Relaxed structures: amorphous Si57Sc29Al14 oxynitride with 21% N

A learned potential made each cell by melting and quenching, and set its density. DFT then relaxed only the atoms.

A cell of the glass (Al4N11O39Sc9Si18), relaxed in r2SCAN:
81
Lattice="10.0853 0 0 0 10.0853 0 0 0 10.0853" pbc="T T T"
N 0.397 6.61 0.059
Si 9.102 5.815 0.468
Si 9.418 0.184 0.632
N 3.077 3.996 0.571
N 6.967 3.177 0.651
Si 3.77 5.578 0.705
O 9.518 4.265 0.766
N 5.531 5.608 0.777
Sc 1.771 8.049 0.94
Si 3.89 0.159 1.032
O 8.143 9.275 0.962
O 2.949 1.46 1.18
O 9.141 1.652 1.249
O 0.653 9.589 1.175
Si 8.532 3.144 1.342
N 8.12 6.521 1.738
O 5.324 0.543 1.764
Si 2.927 2.909 1.929
Si 6.413 6.255 2.119
O 3.419 9.072 2.083
O 3.258 6.191 2.173
Si 7.974 8.2 2.168
Sc 6.179 2.241 2.43
O 6.311 7.932 2.47
O 1.456 3.074 2.682
O 8.187 3.527 2.903
N 4.232 2.97 3.071
O 1.331 7.49 3.212
O 6.099 5.462 3.482
Sc 4.985 9.402 3.469
O 7.317 0.915 3.579
Si 2.704 6.656 3.624
N 8.838 8.678 3.557
Si 0.876 2.518 4.129
Si 8.697 0.222 4.208
N 0.136 1 4.18
Al 8.651 4.631 4.244
O 3.895 7.641 4.275
Si 10.057 7.638 4.272
Si 3.79 2.392 4.625
O 4.051 0.737 4.667
N 9.58 6.111 4.733
O 2.458 5.573 4.764
O 9.927 3.559 4.914
Al 5.773 4.804 5.068
N 2.2 2.416 5.179
Sc 1.807 0.289 5.367
O 7.375 4.16 5.458
O 0.633 8.57 5.461
O 5.746 8.792 5.459
O 4.815 3.344 5.667
O 8.259 0.261 5.833
Si 4.614 7.658 5.803
Sc 0.95 5.115 5.968
O 5.412 6.231 6.097
Sc 8.066 2.306 6.208
O 3.461 8.127 6.803
Sc 6.749 9.589 7.059
O 1.041 0.442 7.198
O 6.401 1.651 7.227
O 0.684 6.563 7.374
O 9.418 2.52 7.537
Al 5.197 2.937 7.476
O 8.126 8.098 7.467
Sc 0.12 8.551 7.475
Sc 6.827 6.666 7.823
Si 0.333 1.477 8.239
O 3.685 2.752 8.236
O 5.595 8.102 8.177
O 5.927 4.362 8.336
O 1.833 4.725 8.32
Al 3.689 8.21 8.605
Si 1.533 6.404 8.837
O 1.717 8.265 8.777
O 9.5 0.35 9.074
Si 2.503 3.428 9.094
O 1.332 2.286 9.205
O 7.827 5.562 9.411
N 3.181 6.625 9.593
O 3.893 9.631 9.651
Si 6.515 4.53 9.86

A cell of the glass (Al5N10O40Sc9Si17), relaxed in r2SCAN:
81
Lattice="10.0581 0 0 0 10.0581 0 0 0 10.0581" pbc="T T T"
Si 3.845 6.354 0.032
O 7.906 1.783 0.077
O 7.518 4.443 0.17
O 9.096 8.78 0.292
O 3.163 0.641 0.428
Sc 1.265 3.82 0.588
O 7.217 6.788 0.756
Sc 2.227 9.052 0.821
Si 6.768 0.947 0.931
O 3.499 3.532 1.081
O 4.018 6.083 1.584
N 5.736 2.026 1.742
O 1.297 2.199 1.738
N 0.306 5.156 1.822
Sc 8.372 5.615 1.928
Si 8.937 9.113 1.88
Sc 3.633 1.644 1.982
N 7.504 10.019 2.164
N 0.468 9.702 2.286
Al 3.862 4.634 2.49
O 2.497 8.366 2.821
Si 0.879 1.184 2.896
O 7.912 3.487 2.993
N 9.155 7.748 2.972
Si 6.329 2.778 3.159
O 4.997 9.537 3.231
Si 1.032 5.238 3.352
N 5.348 4.154 3.474
O 2.447 4.458 3.485
Si 0.858 8.256 3.521
O 2.325 1.069 3.739
O 7.181 6.165 3.672
Si 6.523 10.007 3.693
Al 3.98 8.231 3.826
O 9.805 1.804 3.894
O 1.177 6.696 4.037
Si 9.026 3.182 4.175
O 4.636 6.663 4.272
Si 8.058 7.493 4.274
N 6.457 1.566 4.396
O 10.047 4.431 4.398
Si 5.784 5.536 4.355
N 7.166 8.823 4.758
O 0.814 9.145 4.887
Al 2.099 0.172 5.29
O 3.437 8.955 5.463
O 8.315 3.235 5.622
O 8.532 6.843 5.712
O 6.17 5.195 5.939
Sc 6.785 2.064 6.457
O 1.963 1.317 6.631
Sc 8.499 5.065 6.719
Sc 7.346 8.319 6.835
Sc 2.088 3.438 6.933
O 5.17 7.525 7.024
Si 3.783 8.406 7.012
O 6.502 0.169 7.221
O 3.802 4.391 7.177
Al 5.034 5.721 7.236
O 0.886 5.121 7.287
O 2.646 7.235 7.303
O 8.941 9.017 7.708
O 7.673 3.371 7.915
N 3.874 9.808 7.946
O 7.532 6.228 8.134
O 5.248 2.09 8.195
Si 1.606 6.308 8.158
Si 5.355 0.447 8.378
Al 2.396 0.816 8.433
O 2.43 2.633 8.737
O 0.521 7.246 8.893
Si 9.89 8.752 8.935
O 1.126 9.766 9.076
Sc 4.218 3.511 9.16
N 5.158 5.609 9.17
Si 8.268 3.185 9.417
O 9.837 3.443 9.411
O 2.487 5.519 9.388
Si 6.845 5.86 9.581
O 5.963 0.083 9.842
O 3.437 7.87 9.9

A cell of the glass (Al4N11O39Sc9Si18), relaxed in r2SCAN:
81
Lattice="10.0853 0 0 0 10.0853 0 0 0 10.0853" pbc="T T T"
Si 7.786 0.974 0.058
O 8.935 2.094 0.383
N 1.171 3.566 0.45
O 5.804 8.061 0.468
O 2.179 8.998 0.511
Si 2.683 0.457 0.659
O 4.34 0.474 0.662
Sc 4.738 4.159 0.682
Sc 2.172 7.051 0.696
O 9.899 7.176 1.299
Al 5.616 9.627 1.358
O 4.105 6.146 1.47
N 7.061 0.611 1.595
O 6.416 3.374 1.718
Si 5.407 7.106 1.765
O 2.142 1.304 1.908
Si 1.813 2.913 1.873
Sc 7.913 4.789 2.121
O 3.209 3.735 2.188
O 6.678 6.271 2.211
Si 6.822 2.005 2.579
O 1.766 6.469 2.644
O 4.911 8.505 2.644
Si 0.144 6.85 2.882
O 0.779 2.991 3.122
O 8.301 2.514 3.208
N 9.419 5.438 3.432
Sc 3.174 5.341 3.523
O 5.733 1.897 3.742
O 10.069 8.051 3.908
Si 9.709 2.336 4.028
Si 4.192 8.346 4.256
N 4.521 6.662 4.372
O 2.69 8.849 4.361
O 0.067 1.067 4.888
O 6.17 4.478 4.942
O 1.528 4.92 5.029
Si 9.917 5.001 4.973
Al 5.359 2.925 5.121
O 5.172 9.361 5.079
O 3.724 3.763 5.174
O 9.58 3.394 5.346
Si 5.741 5.992 5.416
O 7.133 6.872 5.441
Sc 0.847 9.04 5.357
Si 2.472 4.1 6.13
O 9.454 5.884 6.221
Si 5.245 10.034 6.542
N 5.718 1.697 6.566
Si 8.266 6.997 6.6
Al 0.192 1.991 6.736
O 1.93 2.75 6.817
N 9.015 8.465 6.805
O 5.134 6.098 6.913
O 1.922 7.807 6.852
O 8.42 1.31 7.133
O 3.776 0.141 7.256
N 0.603 0.271 7.317
O 2.527 5.132 7.382
Si 7.021 2.097 7.619
O 5.993 9.043 7.576
O 7.346 3.707 7.703
Si 9.1 9.866 7.673
Si 2.284 6.648 7.887
N 7.689 6.477 8.158
Sc 2.165 9.512 8.202
O 0.122 3.053 8.325
Sc 5.574 7.248 8.421
Sc 4.467 1.497 8.747
Si 7.359 4.924 8.804
Al 1.971 2.914 8.905
O 3.445 7.181 8.916
O 1.069 6.588 9.04
N 6.555 1.577 9.152
O 3.765 3.351 9.235
N 2.388 1.167 9.275
O 8.574 9.819 9.287
Sc 9.256 6.883 9.535
O 5.944 5.203 9.569
Si 9.702 3.402 9.861
N 8.633 4.764 10.013

A cell of the glass (Al5N10O40Sc9Si17), relaxed in r2SCAN:
81
Lattice="10.0581 0 0 0 10.0581 0 0 0 10.0581" pbc="T T T"
Si 3.182 4.008 0.262
O 3.943 7.569 0.302
O 0.642 2.149 0.382
Sc 5.405 5.577 0.809
O 6.003 2.109 1.009
N 1.33 7.341 1.07
O 2.472 0.075 1.325
Al 2.825 8.354 1.441
O 8.764 6.851 1.514
N 9.577 9.494 1.521
N 3.728 4.445 1.749
Sc 4.083 1.356 1.756
O 5.257 9.787 1.786
O 6.124 7.2 1.934
Si 10.02 7.897 1.955
Sc 0.307 1.298 2.143
O 6.62 4.694 2.354
Si 5.386 8.462 2.639
Sc 6.697 2.806 2.785
O 3.764 8.015 2.94
O 8.826 2.625 2.961
O 2.28 2.575 3.197
Si 2.868 4.204 3.188
Sc 7.318 6.229 3.311
O 1.623 5.174 3.526
O 5.067 1.837 3.625
N 0.016 7.777 3.673
O 0.698 0.423 3.945
O 9.048 5.13 4.152
O 3.986 4.334 4.31
N 5.884 8.445 4.289
Si 9.028 3.484 4.355
Al 0.497 6.125 4.417
Si 9.845 9.252 4.542
O 8.268 9.75 4.474
Al 3.985 8.328 4.732
O 3.53 10.038 4.779
Sc 1.762 1.794 5.029
O 7.448 3.314 4.953
Si 4.626 1.168 5.06
O 6.29 5.721 5.05
O 0.174 2.941 5.237
Si 6.91 9.374 5.296
Al 4.367 5.374 5.599
O 6.004 0.627 5.745
N 3.468 6.992 5.762
O 3.654 2.066 6.027
Si 6.767 4.457 5.961
O 0.231 9.172 6.084
O 0.73 6.424 6.173
O 5.328 4.128 6.616
O 7.437 8.742 6.734
O 2.824 4.805 6.768
Si 2.265 6.365 6.768
O 7.836 4.786 7.103
Sc 9.612 8.21 7.591
Sc 3.698 3.326 7.681
O 1.596 2.483 8.104
O 5.116 7.844 8.089
Al 6.485 8.89 8.292
N 2.262 7.008 8.375
O 3.14 9.522 8.644
Si 7.779 4.281 8.668
O 5.997 0.44 8.821
O 6.829 2.955 8.756
Si 3.673 8.005 8.79
O 9.29 3.751 8.891
O 0.116 9.691 8.897
O 9.788 6.55 9.127
Si 0.708 3.289 9.254
O 4.31 4.601 9.283
Sc 1.934 0.756 9.379
N 7.959 8.375 9.379
Si 6.701 1.605 9.661
N 7.255 5.535 9.671
Si 1.311 6.356 9.708
N 1.62 4.632 9.837
O 8.187 1.058 10.041
O 3.334 2.361 10.035
Si 8.317 6.783 9.964
Si 8.947 9.679 10.023

A cell of the glass (Al4N11O39Sc9Si18), relaxed in r2SCAN:
81
Lattice="10.0853 0 0 0 10.0853 0 0 0 10.0853" pbc="T T T"
Si 6.969 8.042 0.024
Al 0.443 3.641 0.091
N 7.743 6.499 0.115
O 5.031 3.311 0.163
O 8.203 9.125 0.251
Sc 0.061 8.298 0.518
Si 2.568 0.33 0.663
O 0.603 6.641 1.308
O 3.737 7.128 1.331
N 6.212 8.071 1.627
N 3.868 9.846 1.617
O 6.32 0.958 1.656
O 1.478 1.055 1.66
Si 5.584 3.565 1.663
N 9.838 4.044 1.784
Al 6.927 6.247 1.772
O 7.206 3.357 1.853
N 5.478 5.202 2.14
Sc 7.702 9.774 2.111
Si 9.94 5.655 2.336
Si 4.595 8.374 2.333
Si 4.914 0.916 2.401
O 9.861 9.241 2.368
O 9.034 1.518 2.464
Si 8.627 3.151 2.63
Si 4.064 6.021 2.585
Si 0.324 0.642 2.739
N 4.467 2.534 2.683
O 8.438 6.325 2.669
O 3 4.849 2.973
O 5.15 9.856 3.63
N 4.203 7.334 3.695
Si 3.47 3.46 3.772
O 0.406 5.903 3.881
O 7.535 8.981 4.056
O 8.587 3.502 4.186
O 0.749 0.711 4.287
N 1.979 3.078 4.494
Sc 8.804 7.3 4.472
Si 6.263 9.625 4.865
O 4.478 3.865 4.97
Al 1.268 4.773 4.954
O 7.618 6.028 5.22
O 6.576 1.06 5.339
Si 1.664 1.636 5.302
O 2.909 0.758 5.84
O 2.484 5.694 5.834
Sc 3.704 7.189 5.761
Sc 8.412 4.18 6.068
N 5.65 8.667 6.107
O 0.252 4.577 6.387
O 8.726 8.144 6.372
Si 4.776 4.19 6.513
O 5.081 5.799 6.609
O 0.913 1.778 6.814
Si 6.779 1.792 6.799
O 6.148 3.323 6.756
Sc 6.803 6.919 6.785
O 1.322 8.538 6.787
N 8.352 2.192 7.087
Si 9.91 8.525 7.374
Sc 2.179 0.136 7.58
O 3.675 3.696 7.632
O 7.939 5.537 7.713
Si 5.439 9.344 7.669
O 5.968 0.797 7.826
Si 9.67 1.602 7.859
Sc 1.792 5.014 7.851
O 3.837 9.222 7.964
O 9.83 10.022 8.078
O 2.82 6.566 8.369
O 9.706 7.453 8.64
N 5.999 8.161 8.748
Si 8.792 6.017 8.98
O 10.01 4.986 9.145
O 10.05 2.194 9.299
Al 3.585 3.033 9.341
O 2.989 1.325 9.514
Sc 3.666 7.768 9.457
O 2.12 3.91 9.679
O 1.903 9.112 9.987

A cell of the glass (Al4N10O39Sc8Si18), relaxed in r2SCAN:
79
Lattice="10.0093 0 0 0 10.0093 0 0 0 10.0093" pbc="T T T"
Si 7.666 2.756 0.057
Si 2.776 8.563 0.133
O 9.255 2.861 0.438
Al 8.005 9.938 0.357
O 4.003 7.437 0.606
O 6.712 8.817 0.568
O 1.594 4.003 0.651
Sc 8.451 7.069 0.683
O 4.796 4.988 0.851
O 4.298 1.771 1.035
Si 6.365 4.596 0.962
O 10.008 5.992 1.294
O 2.12 9.021 1.51
N 6.705 2.989 1.622
O 7.214 5.737 1.718
Si 4.054 6.181 1.707
Si 1.162 5.028 1.839
O 8.592 0.454 2.069
Si 5.153 2.275 2.248
O 2.56 5.829 2.175
O 8.289 7.934 2.585
O 4.999 6.319 3.018
O 0.839 4.093 3.148
Si 2.148 9.347 3.104
O 4.23 3.234 3.2
Si 9.007 9.249 3.153
O 2.539 0.875 3.279
O 5.821 1.315 3.407
Sc 7.718 1.887 3.354
O 0.544 9.144 3.519
Sc 7.067 6.542 3.59
O 3.156 8.402 3.913
Sc 4.552 4.751 4.447
O 8.191 9.806 4.514
Si 0.435 3.568 4.634
Sc 3.47 1.695 4.726
N 8.782 3.142 4.699
O 6.522 4.536 4.675
O 8.709 6.426 4.702
O 6.195 8.145 4.984
O 1.388 2.36 5.269
Al 4.315 8.274 5.257
O 3.961 6.41 5.42
O 0.752 4.813 5.64
Si 7.63 3.873 5.737
Si 7.357 9.018 5.73
O 3.968 0.062 5.862
O 3.963 3.397 5.895
Si 8.831 6.472 6.286
O 8.399 8.065 6.615
O 7.119 2.639 6.745
O 6.772 0.042 6.835
N 7.896 5.173 6.872
Si 3.991 6.311 7.074
Sc 0.905 1.717 7.18
Si 1.069 5.003 7.239
O 1.634 9.825 7.236
O 9.168 0.855 7.269
O 0.194 6.509 7.275
N 4.327 7.922 7.328
Si 7.625 1.283 7.538
Si 3.912 3.909 7.468
N 2.722 5.22 7.549
Al 3.355 9.471 7.452
N 5.164 5.117 7.607
N 0.49 3.662 8.082
Sc 0.285 8.588 8.084
Si 6.766 5.3 8.173
O 3.756 2.598 8.358
O 6.952 6.746 8.933
N 7.417 1.313 9.242
O 1.725 7.847 9.176
Sc 5.471 8.242 9.255
N 3.694 9.733 9.274
O 1.5 1.686 9.457
N 7.044 4.204 9.453
Al 3.312 1.5 9.672
Si 0.691 3.11 9.671
O 9.175 8.794 9.724
